Relaxed surfaces of V6Cu7Mg (C2/m)

Miller indices refer to the conventional cell with roughly a = 8.6 Å, b = 8.6 Å, c = 10.1 Å, beta = 102.2°. A slab's termination, or an adsorbate's site, needn't be the most stable one. Unless it was free, the lattice is the bulk crystal's, which may come from another functional.

A (001) slab (28 Cu, 4 Mg and 24 V atoms), relaxed in r2SCAN:
56
Lattice="6.0594 0 0 0.0156 6.0593 0 0 0 32.9462" pbc="T T F"
Mg 0.06 0.06 7.083
Cu 5.91 2.952 7.486
Cu 3.2 3.191 7.475
Cu 2.967 5.902 7.486
Cu 4.446 1.411 8.632
Cu 1.619 1.615 8.579
Cu 1.423 4.443 8.632
Cu 4.669 4.657 8.687
V 6.046 2.986 10.13
V 3.06 3.052 10.122
V 3.002 6.039 10.13
V 0.044 0.044 10.154
V 1.53 1.526 11.529
V 4.541 1.516 11.535
V 1.527 4.537 11.535
V 4.556 4.544 11.532
V 3.048 3.04 12.911
V 6.063 6.047 12.908
V 6.059 3.045 12.96
V 3.061 6.051 12.96
Cu 1.557 1.553 14.344
Cu 4.508 1.571 14.436
Cu 1.582 4.504 14.436
Cu 4.507 4.495 14.452
Mg 0.079 0.079 15.791
Cu 2.983 0.067 15.763
Cu 0.075 2.982 15.763
Cu 2.959 2.952 15.75
Cu 1.578 1.574 17.198
Cu 4.477 1.556 17.183
Mg 4.461 4.449 17.154
Cu 1.568 4.473 17.183
Cu 0.034 0.033 18.495
Cu 2.97 0.034 18.51
Cu 0.042 2.97 18.51
Cu 2.984 2.976 18.6
V 1.496 1.492 20.035
V 4.548 1.491 19.987
V 1.503 4.544 19.987
V 4.556 4.544 20.038
V 3.016 3.008 21.417
V 6.064 3.018 21.411
V 6.065 6.049 21.414
V 3.034 6.057 21.411
V 1.486 1.482 22.824
V 4.558 1.547 22.816
V 4.502 4.491 22.793
V 1.559 4.554 22.816
Cu 3.122 0.091 24.314
Cu 0.099 3.122 24.314
Cu 5.952 5.937 24.259
Cu 2.927 2.919 24.367
Cu 1.346 1.342 25.472
Cu 4.695 1.582 25.461
Cu 1.594 4.691 25.461
Mg 4.486 4.475 25.863
